Relaxed point defects in PtZn6O8 (Fm-3m)

Each is one defect in a periodic cell, named by the atoms that it adds and removes. Nearby atoms may have rearranged, and its site needn't be the most stable one. Unless it was free, the lattice is the bulk crystal's, which may come from another functional.

Zn in place of one O atom (O47Pt6Zn37, charge +3, atomic moments summing to 0.8 μB), loosely relaxed in r2SCAN:
90
Lattice="8.5656 -4.2828 4.2828 8.5656 4.2828 -4.2828 4.2828 8.5656 4.2828" pbc="T T T"
O 8.535 4.289 -2.258
O 10.665 2.211 -2.195
O 10.66 6.359 -2.194
Zn 8.536 2.148 -2.149
Zn 10.554 4.282 -1.996
Pt 12.827 4.28 -0.051
O 6.46 0.009 -0.007
O 15.102 0.007 -0.007
O 8.57 2.019 -0.004
O 4.196 2.094 0.001
Zn 10.69 2.137 0.014
Zn 14.986 2.133 -0.003
Zn 6.509 2.229 -0.002
O 12.822 2.259 -0.029
Pt 4.24 4.223 -0.004
O 6.261 4.266 -0.007
O 10.809 4.291 0.021
O 14.847 4.277 -0.02
O 12.81 6.298 -0.02
Zn 10.676 6.428 0.012
Zn 14.973 6.423 0
O 8.53 6.547 0.015
Pt 8.521 8.567 0.049
O 10.544 8.561 0.014
O 12.834 10.824 -0.008
O 12.826 4.282 1.932
O 8.569 0.015 2.012
O 4.235 4.261 2.016
O 17.093 8.593 2.019
Zn 8.539 -2.137 2.138
O 4.222 -0.003 2.096
Zn 10.679 0.019 2.141
Zn 14.968 0 2.112
O 6.406 2.133 2.131
O 10.703 2.149 2.145
Zn 12.826 2.115 2.113
O 14.946 2.143 2.135
Zn 8.564 2.172 2.139
Zn 6.393 4.27 2.133
Zn 10.686 4.277 2.138
Zn 14.97 4.279 2.123
Zn 8.528 6.368 2.092
Zn 12.847 6.421 2.11
O 14.988 6.406 2.12
Zn 14.972 8.546 2.143
Zn 10.796 8.565 2.053
O 10.676 10.683 2.144
O 10.656 -2.184 2.2
Zn 6.51 0.002 2.225
Zn 17.077 2.141 2.154
Zn 4.248 2.184 2.195
Zn 19.24 4.306 2.166
O 6.371 6.45 2.176
O 10.681 6.448 2.163
Zn 17.111 6.448 2.163
O 8.439 8.56 2.186
Zn 17.105 10.657 2.189
O 12.811 -0.024 2.261
O 8.536 4.302 2.265
O 17.126 4.277 2.348
O 12.861 8.566 2.258
O 8.547 -2.254 4.288
Zn 10.556 -1.99 4.287
O 10.792 0.031 4.296
O 12.828 1.93 4.283
Zn 14.955 2.117 4.261
Zn 10.689 2.158 4.283
O 8.558 2.352 4.283
O 6.526 4.261 4.279
Pt 8.544 4.335 4.28
O 10.563 4.3 4.281
O 15.075 4.274 4.251
Zn 6.279 6.279 4.281
Zn 10.8 6.334 4.278
O 17.084 6.303 4.305
Zn 14.963 6.423 4.258
O 8.46 6.472 4.28
O 12.861 6.548 4.265
Zn 19.252 6.453 4.281
Pt 4.385 8.567 4.28
Zn 8.72 8.562 4.278
Pt 12.819 8.564 4.275
O 14.808 8.568 4.277
Zn 14.843 4.277 6.272
Zn 12.796 2.125 6.423
O 10.666 2.158 6.434
Zn 10.704 4.285 6.43
O 10.696 6.433 6.396
Zn 17.084 6.476 6.37
O 12.844 4.276 6.534

Zn in place of one O atom (O47Pt6Zn37, charge +1, atomic moments summing to 0.8 μB), loosely relaxed in r2SCAN:
90
Lattice="8.5656 -4.2828 4.2828 8.5656 4.2828 -4.2828 4.2828 8.5656 4.2828" pbc="T T T"
Zn 8.535 2.158 -2.159
O 8.572 4.29 -2.246
O 10.687 6.419 -2.153
O 10.671 2.149 -2.149
Zn 10.605 4.285 -2.112
O 6.419 0.01 -0.009
O 8.541 2.019 0.004
O 4.212 2.144 -0.006
Zn 10.666 2.147 0.004
Zn 14.981 2.057 0.004
Zn 6.477 2.231 -0.011
O 12.807 2.262 -0.01
O 6.276 4.278 -0.019
O 10.805 4.291 -0.005
Pt 12.826 4.275 -0.032
O 14.849 4.258 -0.006
O 12.829 6.303 -0.004
Zn 10.676 6.422 -0.008
Zn 14.976 6.424 0.007
O 8.541 6.545 0
Pt 8.537 8.568 0.029
O 10.561 8.58 0.001
O 12.857 10.808 -0.009
O 8.542 0.01 2.015
Zn 14.975 0.011 2.048
O 4.256 4.28 2.018
O 12.828 4.286 1.989
Zn 10.762 8.574 2.049
O 17.087 8.572 2.017
O 10.67 -2.148 2.148
O 4.214 -0.006 2.144
Zn 10.667 0.009 2.148
O 6.392 2.135 2.137
O 10.691 2.148 2.139
Zn 12.827 2.127 2.127
O 14.952 2.147 2.147
Zn 17.085 2.137 2.14
Zn 6.393 4.288 2.141
Zn 10.693 4.273 2.138
Zn 14.975 4.274 2.127
Zn 19.233 4.296 2.149
O 6.405 6.429 2.141
Zn 8.538 6.357 2.074
O 10.674 6.43 2.149
Zn 12.836 6.413 2.122
O 14.975 6.421 2.129
O 8.491 8.568 2.138
Zn 14.949 8.559 2.133
O 10.684 10.698 2.145
Zn 6.479 -0.003 2.225
Zn 4.254 2.205 2.206
Zn 8.552 2.158 2.151
Zn 17.111 6.436 2.153
Zn 17.106 10.631 2.214
O 12.805 -0.007 2.261
O 8.548 4.284 2.26
O 17.105 4.278 2.294
O 12.825 8.56 2.258
O 8.576 -2.247 4.288
Zn 10.605 -2.093 4.282
O 10.796 0.006 4.283
Pt 12.815 -0.03 4.277
O 12.822 1.987 4.285
Zn 14.951 2.132 4.266
Zn 10.694 2.153 4.288
O 8.549 2.292 4.277
O 6.523 4.285 4.273
Pt 8.546 4.316 4.286
O 10.568 4.284 4.303
O 15.08 4.281 4.275
Zn 10.764 6.338 4.283
O 17.085 6.301 4.287
Zn 6.323 6.392 4.278
O 8.493 6.419 4.286
Zn 14.95 6.414 4.271
O 12.827 6.544 4.271
Zn 19.258 6.514 4.27
Pt 4.522 8.564 4.282
Zn 8.593 8.564 4.282
Pt 12.797 8.56 4.274
O 14.79 8.563 4.281
O 19.245 8.57 4.276
Zn 17.102 6.498 6.347
O 10.67 2.135 6.418
Zn 12.803 2.139 6.427
Zn 14.889 4.28 6.374
O 10.688 6.44 6.402
Zn 12.82 6.409 6.436
Zn 10.698 4.275 6.505
O 12.861 4.274 6.526

Zn in place of one Pt atom (O48Pt5Zn37, charge -2), loosely relaxed in r2SCAN:
90
Lattice="8.5656 -4.2828 4.2828 8.5656 4.2828 -4.2828 4.2828 8.5656 4.2828" pbc="T T T"
Zn 8.565 2.199 -2.2
Zn 6.483 4.279 -2.196
O 8.569 4.28 -2.194
Zn 10.652 4.286 -2.199
Zn 8.568 6.366 -2.199
O 10.724 2.123 -2.123
O 10.731 6.443 -2.123
Zn 0.002 -0.001 0.001
Pt 8.566 -0.002 0.002
O 10.592 0.003 -0.002
O 8.566 2.011 0.005
Zn 2.089 2.081 -0.004
Zn 6.427 2.147 -0.007
Zn 15.048 2.08 0.004
Zn 10.702 2.153 -0.013
O 4.275 2.256 0
O 12.856 2.272 0.001
Pt 4.286 4.271 -0.013
O 6.302 4.274 -0.004
O 10.834 4.286 0.003
Pt 12.848 4.289 0.012
O 14.865 4.287 0.005
O 12.853 6.311 0.012
Zn 6.426 6.424 -0.001
Zn 10.695 6.42 -0.012
O 8.571 6.547 -0.009
Pt 8.569 8.564 0.002
O 10.584 8.571 0.006
Zn 10.768 10.759 0.005
O 12.853 10.759 0
O 8.565 0.006 2.012
O 4.287 4.289 2.009
O 12.848 4.293 2.03
O 8.558 8.566 2.017
O 17.138 8.562 2.011
O 6.409 -2.127 2.126
Zn 12.85 -2.14 2.139
Zn 4.274 2.133 2.127
O 6.416 2.137 2.142
Zn 8.567 2.137 2.137
O 10.717 2.142 2.138
Zn 12.86 2.125 2.131
Zn 2.142 4.282 2.14
Zn 6.412 4.294 2.145
Zn 10.709 4.282 2.141
Zn 15.006 4.27 2.136
O 6.449 6.406 2.12
Zn 8.558 6.438 2.148
O 10.7 6.423 2.144
Zn 12.85 6.428 2.145
O 14.999 6.429 2.14
Zn 10.709 8.571 2.135
Zn 14.984 8.578 2.128
Zn 8.567 -2.201 2.201
Zn 6.432 -0.015 2.156
Zn 10.703 -0.009 2.152
O 14.969 2.157 2.16
Zn 17.142 6.432 2.155
Zn 4.284 6.482 2.198
Zn 6.369 8.566 2.197
O 10.697 10.683 2.163
O 4.281 0.001 2.276
O 12.855 -0.001 2.263
O 8.57 4.271 2.255
O 17.13 4.277 2.268
O 12.849 8.559 2.272
O 8.566 -2.197 4.284
O 10.834 -0.003 4.277
O 12.848 2.015 4.289
Zn 6.426 2.141 4.283
Zn 10.724 2.147 4.295
O 8.564 2.256 4.27
O 6.549 4.279 4.277
Pt 8.561 4.28 4.28
O 10.58 4.277 4.277
O 15.117 4.289 4.284
O 8.563 6.294 4.28
O 17.138 6.3 4.283
Zn 10.714 6.408 4.297
Zn 14.988 6.416 4.289
Zn 6.369 6.48 4.278
O 12.849 6.552 4.278
O 6.373 8.561 4.284
O 10.823 8.56 4.287
O 19.327 8.563 4.283
O 10.687 2.121 6.406
Zn 8.566 6.424 6.422
O 15 6.444 6.403
Zn 10.761 4.277 6.487
O 12.847 4.283 6.478

Pt in place of one O atom (O47Pt7Zn36, charge +2), loosely relaxed in r2SCAN:
90
Lattice="8.5656 -4.2828 4.2828 8.5656 4.2828 -4.2828 4.2828 8.5656 4.2828" pbc="T T T"
O 8.581 4.282 -2.263
O 10.671 6.442 -2.122
Zn 10.718 8.597 -2.09
Zn 10.558 4.29 -1.946
O 8.559 2.017 0.002
Zn 6.422 2.131 -0.005
Zn 10.706 2.12 0.023
Zn 14.998 2.139 -0.006
O 4.245 2.218 -0.007
O 12.847 2.256 -0.009
O 6.282 4.247 -0.023
O 10.811 4.281 0.037
Pt 12.834 4.275 -0.018
O 14.852 4.278 -0.018
O 12.826 6.292 -0.005
Zn 6.434 6.37 -0.036
Zn 14.98 6.405 -0.006
Zn 10.715 6.47 0.033
O 8.545 6.556 0.008
O 10.565 8.585 0.033
O 12.863 10.826 -0.005
O 8.551 0.008 2.012
O 4.263 4.27 2.005
O 12.845 4.277 1.988
O 17.13 8.571 2.022
Zn 6.422 0.001 2.137
Zn 10.699 0.03 2.113
Zn 14.994 -0.007 2.124
O 6.401 2.135 2.132
Zn 8.555 2.141 2.144
O 10.702 2.145 2.142
Zn 12.847 2.143 2.134
O 14.996 2.128 2.121
Zn 6.431 4.246 2.092
Zn 14.98 4.285 2.119
O 6.387 6.403 2.121
Zn 8.541 6.394 2.118
O 10.683 6.429 2.143
Zn 12.837 6.418 2.137
O 14.984 6.421 2.136
Zn 17.13 6.43 2.138
O 8.528 8.568 2.062
O 10.693 10.715 2.131
O 14.966 10.701 2.142
O 4.264 0 2.215
O 12.843 -0.003 2.25
Zn 4.26 2.16 2.166
Zn 17.106 2.164 2.154
Zn 10.696 4.285 2.156
Zn 14.988 8.539 2.16
Zn 10.703 8.568 2.151
Zn 12.818 10.687 2.155
Zn 17.111 10.681 2.164
O 8.543 4.283 2.269
O 17.14 4.296 2.289
O 12.84 8.56 2.262
O 15.091 4.28 4.234
Zn 14.98 6.447 4.249
O 8.584 -2.26 4.277
Zn 10.557 -1.941 4.284
O 10.808 0.044 4.28
Pt 12.83 -0.019 4.268
O 12.857 1.99 4.265
Zn 10.695 2.158 4.278
O 8.561 2.289 4.285
O 6.528 4.242 4.28
Pt 8.551 4.295 4.286
O 10.568 4.296 4.285
Pt 17.114 4.292 4.298
Zn 6.274 6.225 4.271
O 8.549 6.346 4.278
O 17.126 6.31 4.281
Zn 10.705 6.425 4.278
Zn 19.278 6.437 4.286
O 12.833 6.549 4.271
Pt 4.435 8.566 4.28
Pt 7.222 8.567 4.278
O 10.808 8.567 4.278
Pt 12.833 8.566 4.278
O 14.849 8.568 4.277
O 19.555 8.565 4.279
Zn 14.84 4.278 6.219
Zn 12.823 2.125 6.396
O 10.713 2.156 6.432
Zn 10.714 4.286 6.425
O 10.697 6.418 6.428
Zn 12.812 6.444 6.402
O 14.959 6.441 6.402
Zn 17.102 6.456 6.389
O 12.865 4.285 6.535

Pt in place of one O atom (O47Pt7Zn36, charge -2), loosely relaxed in r2SCAN:
90
Lattice="8.5656 -4.2828 4.2828 8.5656 4.2828 -4.2828 4.2828 8.5656 4.2828" pbc="T T T"
O 6.469 2.151 -2.152
Zn 8.563 2.154 -2.154
O 8.537 4.299 -2.21
Zn 4.259 2.12 -2.12
O 10.684 2.066 -2.066
Zn 10.581 4.292 -2.126
Zn 10.73 8.583 -2.099
O 10.699 6.514 -2.05
O 10.858 4.286 -0.053
Pt 0.111 -0.002 0.006
O 6.582 0.005 -0.004
Pt 8.586 0.002 -0.002
O 10.611 -0.002 0.002
O 14.645 -0.002 0.003
O 8.58 2.021 0.013
Zn 14.969 2.012 0.001
Zn 10.735 2.136 0
Zn 6.484 2.169 -0.023
O 4.434 2.277 0
O 12.851 2.292 -0.004
Pt 4.302 4.281 0.002
O 6.317 4.288 -0.041
Pt 12.89 4.293 0.01
O 14.9 4.275 0.043
O 12.902 6.321 -0.008
Zn 6.447 6.382 -0.017
Zn 10.724 6.443 0.016
O 8.585 6.539 0.015
Pt 8.585 8.564 0.004
O 10.601 8.607 -0.005
O 12.821 10.777 -0.016
O 8.573 0.019 2.019
Zn 14.965 -0.009 2.018
O 4.302 4.268 2.026
O 12.84 4.286 2.043
O 8.717 8.566 2.006
O 17.134 8.568 1.991
O 6.474 -2.151 2.15
Zn 4.271 -2.111 2.111
O 10.664 -2.072 2.074
Zn 10.718 0.003 2.136
Zn 4.267 2.118 2.118
O 10.714 2.137 2.127
Zn 12.851 2.142 2.147
Zn 8.584 2.159 2.143
Zn 6.441 4.267 2.123
Zn 10.725 4.296 2.132
Zn 14.997 4.274 2.14
O 6.417 6.333 2.052
O 10.756 6.404 2.104
Zn 12.867 6.423 2.124
O 14.997 6.438 2.145
Zn 17.134 6.418 2.14
Zn 10.767 8.588 2.114
Zn 15.017 8.566 2.147
Zn 8.562 -2.157 2.157
Zn 6.496 -0.009 2.171
Zn 17.111 2.141 2.153
O 6.473 2.18 2.162
O 14.963 2.155 2.173
O 8.62 4.29 2.244
Zn 8.55 6.448 2.165
O 4.458 0.005 2.292
O 12.826 -0.01 2.282
O 17.088 4.285 2.261
O 12.863 8.553 2.262
O 8.525 -2.217 4.308
Zn 10.563 -2.108 4.3
O 10.835 -0.035 4.295
O 12.806 2.025 4.281
Zn 10.714 2.144 4.291
Zn 6.442 2.151 4.27
O 8.558 2.241 4.279
O 10.617 4.24 4.291
O 6.574 4.337 4.28
Pt 8.607 4.274 4.272
O 15.117 4.271 4.32
O 8.74 6.272 4.277
O 17.108 6.284 4.292
Zn 6.3 6.412 4.274
Zn 10.778 6.395 4.292
Zn 15.001 6.429 4.281
O 12.856 6.547 4.264
Zn 19.248 6.548 4.293
Pt 7.467 8.573 4.271
O 10.681 2.111 6.412
Zn 12.828 2.13 6.425
Zn 14.847 4.266 6.394
O 12.809 4.257 6.501
Zn 10.687 4.282 6.554

Pt in place of one O atom (O47Pt7Zn36, charge +1, atomic moments summing to 0.9 μB), loosely relaxed in r2SCAN:
90
Lattice="8.5656 -4.2828 4.2828 8.5656 4.2828 -4.2828 4.2828 8.5656 4.2828" pbc="T T T"
O 8.557 4.288 -2.266
O 10.676 6.472 -2.092
Zn 10.722 8.595 -2.093
Zn 10.54 4.292 -1.952
O 8.554 2.02 0.004
Zn 6.423 2.138 -0.006
Zn 10.706 2.115 0.024
Zn 14.987 2.132 -0.01
O 4.284 2.237 -0.008
O 12.849 2.255 -0.005
O 6.29 4.257 -0.034
O 10.821 4.277 0.026
Pt 12.841 4.274 -0.012
O 14.86 4.279 -0.003
O 12.845 6.296 -0.003
Zn 6.439 6.373 -0.033
Zn 10.721 6.469 0.031
O 8.556 6.554 0.005
O 10.573 8.595 0.023
O 12.841 10.826 -0.01
O 8.548 0.011 2.017
O 4.273 4.274 2.007
O 12.845 4.28 2.005
O 8.567 8.569 2.042
O 17.133 8.567 2.023
Zn 6.423 0.002 2.14
Zn 10.702 0.023 2.114
Zn 14.975 -0.011 2.102
Zn 4.257 2.148 2.148
O 6.413 2.147 2.142
Zn 8.558 2.141 2.142
O 10.706 2.141 2.138
Zn 12.847 2.144 2.139
O 14.987 2.137 2.133
Zn 6.438 4.248 2.091
Zn 10.701 4.287 2.15
Zn 14.985 4.284 2.125
O 6.394 6.371 2.09
Zn 8.54 6.413 2.131
O 10.695 6.42 2.132
Zn 12.841 6.419 2.137
O 14.989 6.424 2.137
Zn 17.13 6.425 2.138
Zn 10.706 8.568 2.142
O 10.7 10.713 2.132
O 4.297 -0.004 2.237
O 12.839 -0.005 2.249
Zn 17.104 2.163 2.156
Zn 14.989 8.539 2.164
Zn 12.814 10.69 2.152
O 14.954 10.671 2.174
Zn 17.097 10.694 2.15
O 8.562 4.28 2.265
O 17.128 4.296 2.274
O 12.837 8.556 2.259
O 15.1 4.283 4.243
O 8.563 -2.255 4.284
Zn 10.547 -1.945 4.294
O 10.817 0.035 4.279
Pt 12.838 -0.013 4.267
O 12.846 2.005 4.266
Zn 6.418 2.129 4.274
Zn 10.702 2.152 4.279
O 8.563 2.273 4.283
O 6.538 4.252 4.285
Pt 8.559 4.29 4.286
O 10.578 4.281 4.282
Pt 17.12 4.295 4.292
Zn 6.259 6.23 4.268
O 8.58 6.324 4.283
O 17.123 6.313 4.284
Zn 10.706 6.422 4.277
Zn 14.984 6.447 4.256
O 12.83 6.545 4.268
Zn 19.26 6.459 4.289
Pt 4.432 8.567 4.275
Pt 7.159 8.566 4.279
O 10.81 8.569 4.276
Pt 12.832 8.567 4.278
O 14.851 8.564 4.281
O 19.486 8.572 4.272
Zn 14.83 4.267 6.224
O 10.705 2.146 6.425
Zn 12.822 2.125 6.397
Zn 10.706 4.289 6.429
O 10.708 6.42 6.425
Zn 12.816 6.442 6.405
Zn 17.09 6.431 6.413
O 14.949 6.461 6.384
O 12.847 4.279 6.532

Pt in place of one O atom (O47Pt7Zn36, charge -1, atomic moments summing to 0.9 μB), loosely relaxed in r2SCAN:
90
Lattice="8.5656 -4.2828 4.2828 8.5656 4.2828 -4.2828 4.2828 8.5656 4.2828" pbc="T T T"
O 8.549 4.298 -2.228
Zn 4.254 2.12 -2.12
O 6.461 2.144 -2.143
Zn 8.564 2.143 -2.144
O 10.691 2.067 -2.067
Zn 10.736 8.59 -2.091
Zn 10.571 4.294 -2.043
O 10.701 6.516 -2.049
Pt 0.142 -0.001 0.001
Pt 3 0.011 -0.009
O 6.567 0.002 -0.001
Pt 8.58 0.002 -0.002
O 10.604 0.002 -0.002
O 14.956 -0.002 0.002
O 8.576 2.02 0.012
Zn 6.466 2.147 -0.011
Zn 10.737 2.125 0.007
Zn 14.982 2.071 -0.007
O 4.392 2.26 0
O 12.867 2.273 -0.005
Pt 4.292 4.271 -0.005
O 6.312 4.269 -0.041
O 10.855 4.282 -0.019
Pt 12.879 4.288 0.009
O 14.892 4.276 0.03
O 12.891 6.31 -0.001
Zn 6.453 6.374 -0.024
O 8.583 6.549 0.013
Zn 10.731 6.458 0.025
Pt 8.575 8.572 0.013
O 10.594 8.606 0.014
O 12.832 10.794 -0.014
O 8.572 0.02 2.018
O 4.3 4.271 2.017
O 12.848 4.284 2.034
O 6.419 6.331 2.05
O 8.675 8.567 2.024
O 17.15 8.57 2.01
Zn 4.27 -2.112 2.112
O 6.468 -2.144 2.143
Zn 8.563 -2.142 2.142
O 10.671 -2.065 2.067
Zn 10.729 0.012 2.119
Zn 14.975 -0.017 2.071
Zn 4.265 2.124 2.126
O 10.721 2.138 2.129
Zn 12.854 2.142 2.147
Zn 8.582 2.154 2.14
Zn 6.448 4.258 2.108
Zn 10.722 4.294 2.138
Zn 14.993 4.278 2.142
O 10.739 6.408 2.116
Zn 12.865 6.426 2.129
O 15.004 6.436 2.144
Zn 17.137 6.419 2.141
Zn 10.749 8.577 2.136
Zn 6.479 -0.001 2.157
O 14.975 2.148 2.164
O 6.456 2.168 2.158
Zn 17.116 2.151 2.157
Zn 8.547 6.44 2.159
Zn 15.019 8.559 2.158
O 4.415 0.002 2.279
O 12.847 -0.011 2.264
O 8.609 4.283 2.256
O 17.104 4.29 2.267
O 12.859 8.553 2.263
O 8.538 -2.23 4.303
Zn 10.55 -2.028 4.296
O 10.835 -0.007 4.287
O 12.822 2.017 4.276
Zn 6.439 2.145 4.272
Zn 10.711 2.141 4.288
O 8.566 2.249 4.281
O 6.572 4.302 4.284
Pt 8.596 4.275 4.278
O 10.609 4.252 4.29
O 15.118 4.28 4.291
Zn 6.289 6.327 4.272
O 8.698 6.287 4.28
O 17.13 6.302 4.294
Zn 10.762 6.409 4.284
Zn 15.011 6.446 4.271
O 12.855 6.547 4.263
Zn 19.258 6.495 4.301
Zn 14.834 4.27 6.312
O 10.692 2.119 6.418
Zn 12.833 2.126 6.416
Zn 10.699 4.289 6.494
O 12.821 4.263 6.514

Pt in place of one Zn atom (O48Pt7Zn35, charge +2), loosely relaxed in r2SCAN:
90
Lattice="8.5656 -4.2828 4.2828 8.5656 4.2828 -4.2828 4.2828 8.5656 4.2828" pbc="T T T"
Pt 8.563 4.275 -4.269
O 6.456 2.152 -2.153
Zn 10.77 4.245 -2.152
O 8.56 4.383 -2.248
Zn 4.283 2.145 -2.139
Zn 12.849 2.149 -2.136
O 10.665 2.158 -2.142
Pt 8.564 6.425 -2.14
O 10.62 6.425 -2.139
O 8.561 6.539 -0.098
O 2.015 0.014 0.012
O 15.114 0.012 0.01
O 8.561 2.011 -0.018
Zn 2.203 2.13 -0.033
Zn 6.455 2.148 0
Zn 10.674 2.146 -0.002
Zn 14.925 2.131 -0.038
O 4.295 2.266 0.015
O 12.834 2.262 0.021
O 6.304 4.295 -0.009
O 10.833 4.296 -0.012
Pt 12.854 4.285 0.003
O 14.868 4.273 0.014
O 12.864 6.307 -0.021
Zn 10.773 6.439 0.039
O 10.585 8.557 -0.009
Zn 10.707 10.708 0.001
O 12.851 10.841 -0.009
O 8.571 -0.017 2.01
O 4.293 4.27 2.019
O 12.833 4.265 2.024
O 8.567 8.578 1.999
O 17.13 8.604 2.035
Zn 6.46 -0.002 2.147
Zn 10.676 0 2.149
Zn 14.929 -0.034 2.129
Zn 4.388 2.143 2.141
O 6.462 2.142 2.143
Zn 8.566 2.144 2.141
O 10.67 2.144 2.142
Zn 12.745 2.142 2.142
O 15.074 2.142 2.141
Zn 6.454 4.285 2.138
Zn 10.673 4.288 2.138
Zn 4.282 6.422 2.142
O 6.456 6.439 2.133
O 10.664 6.427 2.125
Zn 12.849 6.422 2.137
O 15.033 6.411 2.144
Zn 6.424 8.567 2.142
Zn 10.707 8.566 2.145
Zn 14.99 8.568 2.142
Zn 12.849 10.625 2.116
O 6.468 -2.142 2.158
Zn 2.2 4.318 2.154
Zn 14.925 4.324 2.155
Zn 8.566 6.452 2.225
Zn 17.131 6.512 2.171
O 12.849 8.532 2.25
O 4.298 0.022 2.262
O 12.838 0.014 2.267
O 17.135 4.184 2.257
O 8.561 4.304 2.274
O 12.848 6.533 4.248
O 10.822 -0.009 4.294
Pt 12.84 0 4.286
O 12.838 2.018 4.27
Zn 6.461 2.138 4.287
Zn 10.677 2.138 4.285
Zn 14.929 2.155 4.319
O 8.572 2.276 4.303
O 6.546 4.298 4.292
Pt 8.567 4.297 4.295
O 10.586 4.293 4.298
O 15.113 4.273 4.272
Pt 17.133 4.283 4.277
O 8.566 6.32 4.319
O 17.128 6.289 4.294
Zn 6.424 6.423 4.284
Zn 10.707 6.425 4.283
Zn 14.99 6.428 4.283
O 10.829 8.558 4.27
Pt 12.849 8.556 4.272
O 14.869 8.553 4.276
O 8.569 -2.255 4.383
Zn 12.848 6.399 6.34
O 10.674 2.133 6.439
Zn 10.706 4.284 6.422
O 14.957 6.411 6.434
O 12.846 4.274 6.565

Pt in place of one Zn atom (O48Pt7Zn35, charge +1, atomic moments summing to 1 μB), loosely relaxed in r2SCAN:
90
Lattice="8.5656 -4.2828 4.2828 8.5656 4.2828 -4.2828 4.2828 8.5656 4.2828" pbc="T T T"
Pt 8.564 4.283 -4.281
O 8.564 4.359 -2.262
O 10.645 2.165 -2.154
Zn 10.779 4.284 -2.157
Zn 4.283 2.143 -2.141
Zn 12.848 2.145 -2.138
Pt 8.567 6.431 -2.136
O 10.915 6.427 -2.143
O 8.563 6.537 -0.072
O 2.023 0.012 0.009
O 15.108 0.011 0.013
O 8.563 2.017 0
Zn 2.205 2.135 0
Zn 14.919 2.127 0.002
Zn 6.45 2.15 -0.009
Zn 10.679 2.151 -0.012
O 4.329 2.264 -0.036
O 12.798 2.268 -0.03
O 6.298 4.297 -0.012
O 10.825 4.305 -0.019
Pt 12.853 4.29 -0.001
O 14.875 4.263 0.021
O 12.898 6.305 0.033
Zn 10.777 6.441 0.001
Pt 8.566 8.561 0
O 10.585 8.557 -0.011
Zn 10.706 10.708 0.001
O 12.852 10.841 -0.021
O 8.568 0 2.017
O 4.329 4.321 2.021
O 12.798 4.315 2.019
O 8.569 8.59 2.008
O 17.127 8.603 2.029
Zn 14.925 0 2.135
Zn 4.384 2.142 2.142
O 6.437 2.143 2.144
Zn 8.566 2.143 2.143
O 10.694 2.143 2.141
Zn 12.747 2.142 2.143
O 14.782 2.141 2.146
Zn 6.45 4.295 2.135
Zn 10.68 4.298 2.135
Zn 4.282 6.425 2.143
O 6.483 6.448 2.13
O 10.644 6.44 2.122
Zn 12.848 6.423 2.141
Zn 6.424 8.567 2.141
Zn 10.708 8.567 2.141
Zn 14.99 8.567 2.143
Zn 12.849 10.648 2.119
O 10.766 10.72 2.12
O 6.487 -2.156 2.164
Zn 6.452 -0.013 2.151
Zn 10.682 -0.009 2.151
Zn 2.206 4.285 2.151
Zn 14.919 4.285 2.158
Zn 8.566 6.449 2.203
O 15.052 6.404 2.156
Zn 17.131 6.486 2.166
O 4.333 -0.031 2.265
O 12.804 -0.037 2.262
O 17.133 4.213 2.257
O 8.563 4.285 2.269
O 12.852 8.532 2.256
O 12.845 6.539 4.249
O 10.829 -0.012 4.299
Pt 12.843 0.007 4.279
O 12.804 2.025 4.323
Zn 6.451 2.135 4.298
Zn 10.682 2.135 4.295
Zn 14.926 2.15 4.285
O 8.568 2.27 4.285
O 6.548 4.296 4.293
Pt 8.568 4.291 4.289
O 10.585 4.291 4.295
O 15.112 4.273 4.274
O 8.569 6.312 4.319
O 17.127 6.29 4.306
Zn 6.425 6.425 4.283
Zn 10.707 6.425 4.284
Zn 14.99 6.424 4.285
O 10.831 8.559 4.273
Pt 12.85 8.562 4.278
O 14.867 8.554 4.276
O 8.568 -2.26 4.36
O 10.648 2.13 6.449
Zn 10.705 4.282 6.425
Zn 12.848 6.401 6.366
O 14.931 6.403 6.439
O 12.844 4.261 6.563
